Relaxed structures: amorphous SiO2/HfO2 with an oxide layer of 75% Tb and 25% Th

Each slab has the added oxide between SiO2 below and HfO2 above. Learned potentials melted, quenched and relaxed it. DFT then relaxed only its middle, for up to 12 steps.

A slab (Hf24O109Si24Tb6Th2), relaxed in r2SCAN:
165
Lattice="10.5 0 0 0 10.5 0 0 0 29" pbc="T T F"
O 2.17 0.05 5.048
O 9.89 1.242 5.008
O 4.675 0.869 5.074
O 7.197 1.579 5.25
O 4.207 8.718 5.41
O 5.341 3.475 5.529
Si 0.76 0.581 5.701
Si 3.661 10.243 5.678
Si 5.706 1.906 5.793
O 4.379 6.017 5.787
O 2.787 3.875 5.89
Si 8.631 1.666 6.001
Si 4.265 4.461 6.242
Si 4.683 7.5 6.4
O 0.191 9.733 6.407
O 1.183 1.843 6.626
O 8.65 3.185 6.59
O 0.354 4.46 6.558
O 6.298 7.531 6.662
Si 1.56 3.396 6.837
O 8.454 5.859 6.965
O 8.646 0.603 7.243
Si 9.352 4.511 7.194
O 3.704 10.429 7.303
O 5.608 1.663 7.41
Si 7.62 7.162 7.549
O 8.622 8.437 7.546
Si 9.533 9.768 7.55
O 3.813 7.754 7.756
O 4.452 4.374 7.867
Si 4.726 0.668 8.333
O 2.054 3.38 8.383
O 9.582 4.357 8.79
O 5.761 9.838 8.928
O 10.345 9.95 8.934
Si 3.221 4.356 8.999
O 6.822 7.157 8.957
Si 3.273 7.48 9.235
O 2.881 5.912 9.286
O 1.864 8.253 9.489
O 4.106 1.295 9.655
Si 6.063 8.425 9.712
Si 0.619 9.128 10.072
O 4.56 7.88 10.201
Si 9.597 4.729 10.336
O 3.216 3.861 10.606
O 8.787 6.118 10.57
O 0.654 4.838 10.806
O 9.957 8.336 10.866
O 8.93 3.473 11.047
O 7.189 8.447 10.957
O 1.33 10.13 11.158
Si 8.581 7.565 11.279
Si 1.901 4.25 11.625
Tb 3.624 1.717 11.747
O 2.408 7.986 12.333
O 1.718 2.852 12.402
O 6.905 4.458 12.417
Si 8.172 3.466 12.48
O 2.345 5.416 12.648
Si 1.88 9.513 12.557
O 7.701 1.906 12.71
O 8.603 7.342 12.87
O 3.113 10.395 13.049
O 5.245 1.224 13.063
Si 2.57 6.79 13.412
O 9.274 3.743 13.631
O 0.652 9.44 13.621
Si 6.566 1.741 13.856
Tb 5.69 5.113 14.056
O 4.014 3.708 14.17
O 4.003 6.827 14.173
Tb 5.181 9.6 14.164
Si 8.179 7.354 14.437
Tb 0.572 2.64 14.502
O 1.493 7.111 14.629
O 6.954 8.364 14.687
O 6.779 0.454 14.815
O 6.551 3.084 14.77
Si 0.596 8.467 14.935
O 7.815 5.899 14.991
O 9.499 8.126 15.177
O 9.337 1.657 15.58
O 2.258 1.91 15.839
O 0.163 4.262 15.804
O 3.957 9.014 15.883
Hf 3.766 3.334 16.044
Th 8.488 3.81 16.017
Tb 8.457 10.225 16.048
O 1.183 9.257 16.175
O 5.124 5.415 16.312
Hf 3.552 6.754 16.391
O 4.659 1.504 16.494
O 2.605 5.003 16.509
Hf 3.026 0.157 16.695
O 6.707 3.547 17.606
Tb 0.736 5.211 17.843
O 2.09 7.227 17.835
O 9.661 9.885 17.834
O 6.911 10.419 17.845
O 9.527 3.794 18.08
O 4.294 3.459 18.214
O 7.036 7.008 18.162
O 9.934 7.002 18.169
O 4.538 7.077 18.201
O 1.854 10.448 18.265
Hf 5.718 1.775 18.355
Hf 5.888 5.267 18.42
Hf 0.697 8.677 18.438
O 4.39 10.381 18.362
Hf 5.936 8.698 18.677
O 7.364 2.021 19.545
O 2.204 5.168 19.61
Th 8.656 0.117 19.679
Hf 8.627 6.906 19.73
O 7.419 5.149 19.773
Hf 3.237 6.977 19.833
Hf 3.099 0.081 19.924
Hf 8.752 3.553 19.864
O 2.201 1.874 19.956
Hf 3.261 3.482 19.952
O 2.142 8.674 20.022
O 7.393 8.678 19.993
O 4.759 1.732 20.216
O 4.736 5.306 20.21
O 10.029 8.67 20.22
O 9.925 5.296 20.32
O 4.718 8.646 20.299
O 9.906 1.876 20.352
O 3.586 0.013 21.963
O 8.837 0.01 21.956
O 3.595 3.506 21.962
O 8.847 3.5 21.958
O 3.588 7.015 21.966
O 8.84 7.01 21.959
O 6.123 3.508 22.15
O 0.864 0.011 22.157
O 6.114 0.009 22.158
O 0.874 3.507 22.15
O 0.867 7.01 22.157
O 6.115 7.011 22.16
Hf 5.002 1.76 22.445
Hf 10.252 1.759 22.442
Hf 5.006 5.257 22.446
Hf 10.257 5.255 22.441
Hf 10.251 8.76 22.443
Hf 5 8.761 22.451
Hf 2.335 0.011 23.547
Hf 7.587 0.008 23.543
Hf 2.339 3.507 23.544
Hf 7.591 3.505 23.541
Hf 2.337 7.01 23.548
Hf 7.59 7.008 23.543
O 3.63 1.76 23.919
O 8.88 1.754 23.916
O 3.634 5.259 23.915
O 8.885 5.254 23.909
O 3.629 8.765 23.923
O 8.881 8.76 23.913
O 1.188 1.763 23.972
O 6.44 1.761 23.971
O 1.194 5.257 23.97
O 6.446 5.256 23.971
O 1.188 8.76 23.97
O 6.441 8.759 23.973

A slab (Hf24O109Si24Tb6Th2), relaxed in r2SCAN:
165
Lattice="10.5 0 0 0 10.5 0 0 0 29" pbc="T T F"
O 2.688 8.373 5.053
O 5.634 8.903 5.093
O 8.114 7.74 5.15
O 8.917 5.226 5.385
O 0.233 7.231 5.374
O 9.83 2.774 5.597
O 2.514 5.866 5.723
O 7.098 3.295 5.801
Si 9.237 6.753 5.813
Si 4.132 8.754 5.755
O 1.936 1.716 5.873
Si 1.753 7.309 5.9
Si 7.04 8.724 5.897
O 4.945 4.82 6.043
O 4.581 2.198 6.062
Si 8.638 3.799 6.098
O 7.721 10.191 6.116
Si 0.407 1.832 6.425
O 3.812 10.216 6.362
O 10.269 0.332 6.469
Si 5.612 3.394 6.467
Si 3.354 1.25 6.574
Si 3.883 5.871 6.618
O 4.424 7.41 6.643
Si 8.854 0.055 7.228
O 9.16 6.843 7.436
O 6.888 8.104 7.418
O 1.863 7.658 7.52
O 8.757 3.938 7.725
O 0.353 2.418 7.963
O 3.043 1.366 8.142
O 8.46 1.379 8.078
O 5.71 3.415 8.071
O 3.432 5.638 8.173
Si 8.254 7.881 8.29
O 9.001 9.326 8.273
Si 9.342 2.672 8.556
Si 2.546 6.866 8.798
Si 4.341 2.481 8.931
O 3.393 8.098 9.474
O 7.59 7.235 9.62
O 3.511 3.604 9.74
O 5.034 1.601 10.081
O 5.194 5.675 10.133
O 2.197 5.949 10.069
O 9.431 2.72 10.152
Si 3.675 5.071 10.383
Si 6.441 6.639 10.675
Si 3.925 8.468 10.95
O 5.474 7.939 11.193
O 4.053 10.031 11.208
Si 4.59 1.038 11.566
Si 9.773 2.135 11.647
O 9.703 0.491 11.738
O 7.327 6.035 11.827
O 0.8 2.576 12.034
O 3.364 5.217 11.973
O 0.661 6.213 12.15
O 2.87 7.87 12.079
O 3.324 1.81 12.203
O 8.229 8.706 12.24
Si 2.219 6.336 12.395
O 5.896 1.013 12.515
O 8.7 2.749 12.655
Tb 9.173 6.738 12.809
Si 9.177 9.906 12.855
Si 2.008 2.214 13.069
O 10.373 9.049 13.543
Th 6.166 9.097 13.454
O 8.066 0.137 13.831
O 6.361 4.025 13.822
Hf 7.21 2.185 13.893
O 2.416 3.557 13.913
O 5.673 6.773 14.034
O 4.139 9.861 13.982
O 1.482 1.088 14.125
O 2.343 6.313 14.057
Tb 2.037 9.354 14.207
Si 6.63 5.493 14.454
O 8.169 5.965 14.561
Si 2.167 4.874 14.84
O 5.736 1.886 15.377
O 8.503 2.393 15.438
O 0.706 4.65 15.486
O 6.062 8.984 15.636
O 3.359 4.973 15.957
O 6.064 5.231 16.044
Tb 4.586 0.122 16.133
Th 10.487 2.598 16.051
Tb 4.808 7.206 16.134
O 2.877 8.894 16.188
Hf 4.814 3.399 16.343
O 3.277 1.979 16.434
O 6.29 3.28 17.807
O 1.16 0.214 17.908
O 1.132 3.323 17.876
O 9.033 3.332 17.903
Tb 7.611 5.391 17.948
O 6.265 7.322 17.875
O 6.324 0.123 17.963
O 1.099 7.199 17.985
O 8.855 7.269 18.042
O 8.871 0.119 18.053
O 3.697 7.151 18.076
O 3.697 0.029 18.201
O 3.82 3.585 18.187
Tb 2.336 5.342 18.223
Hf 2.302 8.821 18.286
Hf 2.474 1.772 18.419
Hf 7.599 1.762 18.413
Hf 7.603 8.873 18.413
Hf 10.23 7.085 19.533
Hf 10.292 0.121 19.578
Hf 10.241 3.589 19.616
O 6.152 5.336 19.577
Hf 5.007 7.081 19.628
Hf 5.055 0.06 19.691
Hf 5.111 3.624 19.704
O 0.819 5.288 19.749
O 0.862 8.906 19.78
O 0.913 1.84 19.879
O 6.211 1.824 19.905
O 6.191 8.846 19.888
O 8.842 1.845 20.049
O 8.854 5.274 19.953
O 3.61 8.806 20.042
O 8.839 8.884 20.048
O 3.666 1.816 20.081
O 3.676 5.361 20.091
O 4.765 0.082 21.731
O 10.014 0.083 21.73
O 4.76 3.591 21.728
O 10.011 3.584 21.731
O 4.766 7.084 21.728
O 10.015 7.086 21.728
O 2.238 0.085 21.926
O 7.488 0.084 21.922
O 2.235 3.584 21.926
O 7.485 3.585 21.925
O 2.241 7.087 21.92
O 7.49 7.086 21.927
Hf 3.351 1.835 22.215
Hf 8.602 1.835 22.214
Hf 3.354 5.336 22.212
Hf 8.602 5.335 22.214
Hf 3.357 8.836 22.214
Hf 8.607 8.835 22.215
Hf 0.769 0.083 23.314
Hf 6.022 0.083 23.312
Hf 0.765 3.584 23.314
Hf 6.014 3.585 23.312
Hf 0.772 7.085 23.31
Hf 6.019 7.085 23.314
O 1.915 1.834 23.741
O 4.725 1.841 23.683
O 7.165 1.833 23.737
O 9.974 1.836 23.687
O 1.915 5.335 23.735
O 4.722 5.338 23.689
O 7.164 5.334 23.738
O 9.975 5.338 23.685
O 1.922 8.833 23.737
O 4.73 8.834 23.688
O 7.171 8.836 23.74
O 9.981 8.836 23.688

A slab (Hf24O109Si24Tb6Th2), relaxed in r2SCAN:
165
Lattice="10.5 0 0 0 10.5 0 0 0 29" pbc="T T F"
O 8.064 9.692 5.016
O 6.904 7.275 5.257
O 8.141 2.042 5.457
O 1.685 6.778 5.527
O 9.667 7.594 5.531
O 1.143 9.414 5.521
O 4.306 6.373 5.653
Si 8.178 8.204 5.721
O 1.596 1.596 5.835
O 2.412 4.269 5.895
Si 8.206 0.493 6.011
Si 0.683 7.931 6.055
O 10.346 3.455 6.209
Si 2.838 5.842 6.181
Si 5.647 7.048 6.309
Si 0.858 0.258 6.403
O 9.749 0.4 6.525
Si 1.409 3.101 6.468
Si 8.802 3.103 6.534
O 8.108 4.556 6.709
O 5.395 8.51 7.039
O 6.993 0.261 7.105
O 7.948 8.412 7.342
O 6.148 6.028 7.457
O 0.767 7.976 7.685
O 2.857 6.079 7.774
Si 6.639 9.309 7.774
O 8.52 2.298 7.93
O 1.36 10.481 7.925
Si 7.375 5.182 8.026
O 1.627 2.932 8.055
O 8.515 6.002 8.816
Si 0.899 9.18 8.776
O 6.852 3.969 8.96
O 0.497 4.914 9.23
Si 3.143 6.032 9.346
Si 7.975 2.88 9.368
Si 1.57 3.726 9.437
O 6.557 9.325 9.409
O 4.135 7.349 9.561
O 3.059 4.42 9.706
O 10.152 8.958 9.741
O 2.192 9.249 9.82
Si 9.564 5.341 9.872
O 9.001 3.834 10.204
O 7.399 1.69 10.26
O 2.004 6.698 10.346
Si 2.933 8.037 10.515
O 1.42 2.807 10.745
O 9.732 6.501 10.968
Si 6.909 9.126 10.984
Si 9.855 8.126 11.125
O 4.586 5.603 11.424
O 8.397 8.765 11.421
O 5.082 2.131 11.633
Si 6.573 1.595 11.676
O 6.092 7.928 11.741
O 6.464 10.431 11.892
O 3.612 8.178 11.979
Tb 3.734 3.699 12.054
Si 4.812 6.99 12.117
Si 0.833 2.365 12.256
O 0.43 8.414 12.276
O 0.751 0.779 12.355
O 9.96 3.142 12.497
O 7.421 2.354 12.815
O 1.998 2.919 13.222
Si 8.62 3.381 13.396
O 8.157 4.929 13.401
O 4.985 6.764 13.727
Hf 0.787 9.802 13.688
O 2.429 6.129 14.044
Tb 5.673 9.164 14.009
O 4.142 4.19 14.214
O 9.569 9.906 14.365
Si 3.893 5.767 14.572
O 2.201 0.518 14.944
O 8.844 2.881 14.886
O 6.804 0.076 15.033
O 7.052 7.992 15.135
Tb 2.566 2.797 15.416
O 1.587 8.681 15.368
Th 7.797 5.816 15.491
O 4.152 9.109 15.521
Tb 1.011 6.448 15.672
Tb 7.109 2.073 15.843
Hf 8.353 9.438 15.866
Si 2.707 9.768 15.877
O 6.478 4.212 15.97
O 4.175 6.108 16.127
O 9.781 5.067 16.157
O 9.537 7.68 16.272
O 4.294 2.04 16.493
O 1.727 4.439 16.565
O 8.783 0.805 16.723
O 2.89 10.044 17.482
Tb 5.042 4.373 17.65
O 6.447 6.337 17.78
Th 4.695 7.842 17.754
O 0.99 2.386 17.909
Hf 0.052 4.415 17.854
O 0.985 6.522 17.948
O 8.117 9.027 17.869
O 6.342 2.345 17.986
O 5.672 9.879 18.112
O 0.294 9.702 18.185
Hf 4.61 1.125 18.278
Hf 9.908 1.089 18.296
Hf 9.781 7.847 18.412
O 9.072 3.064 18.596
O 9.086 5.842 18.704
O 3.82 5.868 18.782
O 3.832 3.022 18.946
O 3.149 8.186 19.404
Hf 1.873 9.722 19.491
Hf 2.091 2.544 19.644
Hf 7.383 2.545 19.639
Hf 7.338 6.298 19.61
Hf 2.142 6.374 19.608
Hf 7.158 9.628 19.572
O 8.464 0.746 19.656
O 3.177 0.757 19.705
O 1.116 4.455 19.844
O 6.441 4.419 19.921
O 5.943 7.891 19.988
O 8.491 7.998 20.01
O 0.684 0.978 20.102
O 5.961 0.983 20.108
O 0.712 7.944 20.09
O 1.915 2.69 21.722
O 7.171 2.687 21.731
O 1.92 6.186 21.722
O 7.171 6.18 21.727
O 1.915 9.684 21.722
O 7.165 9.69 21.729
O 4.641 2.686 21.916
O 9.891 2.691 21.927
O 4.643 6.186 21.924
O 9.892 6.19 21.919
O 4.639 9.689 21.924
O 9.885 9.687 21.914
Hf 0.501 0.937 22.202
Hf 5.756 0.939 22.214
Hf 0.506 4.441 22.208
Hf 5.758 4.436 22.21
Hf 0.505 7.94 22.204
Hf 5.753 7.938 22.21
Hf 3.168 2.686 23.306
Hf 8.419 2.688 23.317
Hf 3.167 6.186 23.31
Hf 8.421 6.187 23.312
Hf 3.165 9.686 23.309
Hf 8.419 9.686 23.311
O 1.868 0.937 23.675
O 4.31 0.941 23.735
O 7.121 0.941 23.69
O 9.563 0.932 23.73
O 1.87 4.442 23.685
O 4.312 4.432 23.73
O 7.122 4.436 23.689
O 9.565 4.442 23.735
O 1.872 7.939 23.679
O 4.313 7.936 23.735
O 7.124 7.936 23.681
O 9.566 7.939 23.732

A slab (Hf24O109Si24Tb6Th2), relaxed in r2SCAN:
165
Lattice="10.5 0 0 0 10.5 0 0 0 30" pbc="T T F"
O 3.106 8.949 5.43
O 0.48 10.253 5.46
O 5.95 8.423 5.582
O 4.925 0.256 5.911
O 8.492 9.428 6.018
Si 4.584 9.181 6.108
O 8.967 1.576 6.16
Si 1.683 9.349 6.154
Si 9.61 0.079 6.338
O 7.892 6.78 6.257
Si 7.364 8.308 6.426
O 0.907 7.991 6.547
O 6.48 2.259 6.674
O 8.209 4.13 6.85
O 10.202 5.732 6.969
Si 5.309 1.259 7.115
Si 8.014 2.541 7.082
Si 8.597 5.654 7.2
O 3.987 2.076 7.484
O 2.145 10.183 7.465
Si 0.682 6.831 7.625
O 4.511 8.769 7.702
O 10.131 0.107 7.895
O 2.105 6.207 7.997
O 7.072 8.589 8.009
O 5.833 0.377 8.378
O 1.533 2.036 8.444
Si 1.116 0.447 8.459
Si 5.747 9.278 8.648
O 8.243 2.182 8.654
Si 3.064 2.583 8.682
O 3.358 4.165 8.749
O 8.265 6.064 8.75
O 0.012 7.313 9.03
Si 2.675 5.5 9.317
Si 9.138 6.942 9.776
O 1.376 10.299 9.896
O 3.619 1.966 10.069
Si 7.742 1.84 10.176
O 5.518 8.958 10.175
O 1.399 5.013 10.298
O 3.58 6.367 10.289
O 8.471 8.292 10.273
O 6.235 2.324 10.51
O 7.906 0.276 10.583
O 9.549 6.082 11.088
Si 4.746 2.431 11.154
O 8.76 2.602 11.183
Si 8.596 9.517 11.301
Si 1.181 10.003 11.446
Si 0.408 5.356 11.512
Tb 4.438 7.827 11.541
O 10.116 9.871 11.732
O 4.418 3.869 11.771
O 1.977 8.604 11.834
O 1.874 0.636 12.331
O 4.499 1.307 12.345
O 0.079 4.008 12.339
Si 9.106 3.332 12.565
O 6.233 6.662 12.554
O 1.216 6.226 12.664
O 7.978 8.946 12.681
O 8.016 4.446 12.939
Si 3.114 1.248 13.173
Tb 3.119 4.764 13.197
Si 1.733 7.709 13.23
Si 6.808 8.027 13.277
O 5.501 8.958 13.351
O 2.583 2.705 13.669
O 3.251 7.325 13.675
O 9.282 2.308 13.835
Hf 6.772 5.262 14.225
O 0.845 8.461 14.288
O 4.841 4.84 14.504
O 3.295 0.455 14.583
O 7.322 7.276 14.656
Tb 4.348 9.094 15.186
Si 8.585 2.344 15.298
O 7.414 3.507 15.322
O 2.403 4.614 15.709
O 8.053 0.933 15.834
Tb 2.269 2.254 15.824
O 0.523 1.072 16.296
Tb 0.541 9.383 16.287
O 6.18 9.42 16.346
O 6.332 5.466 16.388
O 9.475 3.032 16.533
Hf 4.301 4.928 16.493
O 8.989 5.763 16.569
O 2.77 9.234 16.734
O 4.199 2.751 16.754
O 3.94 6.907 16.884
O 1.229 7.267 17.041
Th 7.508 7.485 17.042
Tb 0.592 5.159 17.053
Hf 7.831 4.229 17.355
Hf 7.104 0.346 17.525
Si 2.698 7.796 17.491
O 9.283 8.83 17.577
O 6.804 2.458 17.926
O 1.467 3.172 17.917
Hf 10.434 1.801 18.162
Hf 4.842 2.417 18.544
O 1.089 0.14 18.556
O 4.855 4.489 18.563
O 5.364 0.437 18.749
O 7.083 9.031 18.704
O 8.779 0.654 18.759
O 9.346 4.028 18.8
O 7.359 5.806 18.785
O 1.716 5.517 18.962
O 2.728 8.032 19.087
Hf 8.989 9.323 19.68
O 3.255 2.105 19.788
Hf 1.894 3.74 19.93
O 9.577 7.241 19.912
O 5.274 7.442 20.007
O 0.667 2.112 20.184
Hf 8.853 5.344 20.242
Hf 5.519 9.386 20.164
Hf 1.926 0.483 20.303
Hf 5.411 5.545 20.265
Th 1.367 7.131 20.512
O 0.328 9.515 20.807
O 7.093 4.609 20.933
O 3.593 4.732 20.869
O 0.289 4.834 20.921
O 7.347 9.646 20.945
O 3.623 9.872 20.864
O 1.929 0.658 22.525
O 5.43 0.658 22.529
O 8.93 0.659 22.529
O 1.931 5.91 22.535
O 5.431 5.906 22.532
O 8.934 5.91 22.531
O 1.934 3.383 22.724
O 5.433 3.379 22.725
O 8.934 3.383 22.729
O 1.934 8.631 22.727
O 5.434 8.629 22.723
O 8.932 8.631 22.725
Hf 0.183 4.498 23.016
Hf 3.684 4.496 23.014
Hf 7.183 4.495 23.014
Hf 0.182 9.746 23.01
Hf 3.684 9.744 23.009
Hf 7.184 9.746 23.012
Hf 1.933 1.908 24.111
Hf 5.432 1.907 24.115
Hf 8.933 1.907 24.115
Hf 1.932 7.16 24.119
Hf 5.433 7.158 24.116
Hf 8.932 7.159 24.116
O 0.182 0.613 24.482
O 3.682 0.612 24.48
O 7.184 0.612 24.486
O 0.185 3.053 24.539
O 3.683 3.054 24.539
O 7.181 3.053 24.541
O 0.182 5.864 24.49
O 3.684 5.863 24.488
O 7.183 5.863 24.485
O 0.182 8.306 24.539
O 3.684 8.305 24.54
O 7.181 8.304 24.54

A slab (Hf24O109Si24Tb6Th2), relaxed in r2SCAN:
165
Lattice="10.5 0 0 0 10.5 0 0 0 29" pbc="T T F"
O 5.563 3.87 5.045
O 8.309 4.967 5.059
O 2.836 3.386 5.279
O 0.028 6.51 5.318
O 0.514 9.245 5.434
O 0.252 3.848 5.542
O 1.137 1.319 5.736
Si 7.028 4.199 5.746
Si 9.777 5.136 5.781
O 6.629 0.207 5.939
Si 4.324 3.213 5.921
O 9.182 0.542 5.958
O 4.456 1.588 6.049
O 7.637 2.713 5.955
Si 1.472 2.885 6.015
Si 0.607 7.782 6.148
O 4.326 9.26 6.098
Si 0.201 0.11 6.269
Si 5.103 0.162 6.491
Si 7.81 1.194 6.454
O 2.194 7.564 6.467
O 6.644 5.121 7.042
Si 3.623 8.075 7.037
O 4.365 4.037 7.343
O 4.559 6.758 7.251
O 9.522 5.233 7.368
O 10.154 7.907 7.472
O 1.792 2.909 7.607
Si 5.218 5.362 7.81
O 0.399 10.289 7.891
O 5.194 0.178 8.099
O 7.838 1.337 8.056
O 3.38 8.829 8.463
Si 10.381 8.952 8.704
Si 1.438 3.591 9.048
Si 9.275 5.09 8.966
O 8.873 9.453 9.103
Si 4.353 9.917 9.237
Si 8.494 0.523 9.329
O 10.395 3.97 9.28
O 2.37 4.869 9.394
O 5.404 5.236 9.394
O 7.892 4.407 9.487
O 9.476 6.478 9.809
O 0.722 8.259 9.869
O 9.822 1.147 9.989
O 5.419 9.139 10.201
O 3.494 0.294 10.256
O 1.571 2.467 10.251
Si 6.53 4.577 10.388
O 7.365 0.475 10.504
Si 2.5 5.508 10.948
Si 10.453 7.121 11.024
Si 0.345 1.685 11.135
O 3.122 6.961 11.071
O 6.115 3.238 11.195
Si 6.567 9.726 11.187
O 0.861 5.766 11.339
O 6.832 5.805 11.418
O 7.524 8.45 11.462
Tb 2.406 9.026 11.46
Tb 3.429 2.156 11.64
O 3.017 4.268 11.837
O 1.32 0.696 11.967
O 9.919 2.633 12.059
Si 7.527 6.981 12.172
O 0.378 8.229 12.174
O 9.144 6.642 12.323
O 6.133 10.413 12.586
Tb 10.165 4.615 13.047
Th 7.434 2.205 13.129
O 3.452 9.502 13.253
O 8.058 4.168 13.572
O 6.853 7.136 13.614
O 3.399 1.865 13.836
O 5.613 3.236 14.16
O 0.765 6.149 14.294
Tb 10.013 7.99 14.28
O 9.412 1.391 14.566
Th 5.827 9.243 14.673
Si 4.143 2.942 14.822
Tb 6.049 5.41 14.781
Hf 2.49 10.405 14.75
O 0.551 3.684 14.873
O 3.599 4.531 14.885
O 6.844 0.882 15.066
O 8.18 9.141 15.185
O 1.03 9.112 15.317
Si 0.097 2.218 15.377
O 5.068 7.27 15.634
O 1.379 1.338 15.673
Hf 1.908 5.285 15.673
O 3.941 9.777 15.836
Hf 8.469 0.336 16.145
O 7.692 5.25 16.16
O 4.181 2.402 16.32
O 9.764 7.093 16.392
O 2.282 6.971 16.707
O 9.758 2.378 16.781
Si 8.719 6.062 17.065
O 2.129 4.102 17.348
Hf 4.114 8.028 17.276
Hf 0.75 8.361 17.424
O 5.791 9.272 17.508
O 9.818 9.906 17.533
O 9.663 4.823 17.768
O 5.793 4.009 17.915
O 7.541 0.954 17.961
Tb 7.862 3.199 18.004
O 2.48 9.272 17.984
Hf 3.912 3.051 18.202
Hf 0.592 3.205 18.396
O 8.016 6.591 18.436
O 4.846 6.808 18.605
O 4.559 1.304 18.924
O 2.1 1.985 18.87
O 0.241 7.313 19.009
Hf 5.989 10.334 19.108
O 9.584 2.12 19.264
Hf 9.403 0.18 19.422
Hf 5.832 5.373 19.445
Hf 2.669 0.13 19.49
Hf 9.606 5.876 19.637
O 4.277 4.214 19.916
O 0.527 4.415 19.933
O 7.751 4.442 19.902
O 0.742 9.963 19.902
O 4.295 9.488 19.952
O 7.742 9.657 19.952
O 2.475 0.327 21.599
O 5.98 0.325 21.598
O 9.478 0.329 21.599
O 2.484 5.577 21.612
O 5.983 5.577 21.612
O 9.485 5.582 21.618
O 5.982 3.05 21.8
O 2.479 3.051 21.803
O 9.481 3.054 21.807
O 2.483 8.298 21.795
O 5.981 8.296 21.796
O 9.482 8.3 21.804
Hf 0.732 4.168 22.099
Hf 4.231 4.166 22.092
Hf 7.731 4.168 22.097
Hf 0.733 9.416 22.08
Hf 4.232 9.414 22.078
Hf 7.731 9.413 22.082
Hf 2.478 1.576 23.186
Hf 5.979 1.576 23.185
Hf 9.478 1.576 23.188
Hf 2.485 6.831 23.194
Hf 5.982 6.829 23.195
Hf 9.484 6.833 23.2
O 4.23 0.283 23.55
O 0.727 0.281 23.555
O 7.728 0.281 23.555
O 0.729 2.722 23.621
O 4.229 2.723 23.616
O 7.728 2.723 23.619
O 0.739 5.535 23.575
O 4.235 5.534 23.567
O 7.732 5.534 23.572
O 0.736 7.979 23.614
O 4.233 7.979 23.614
O 7.73 7.977 23.616
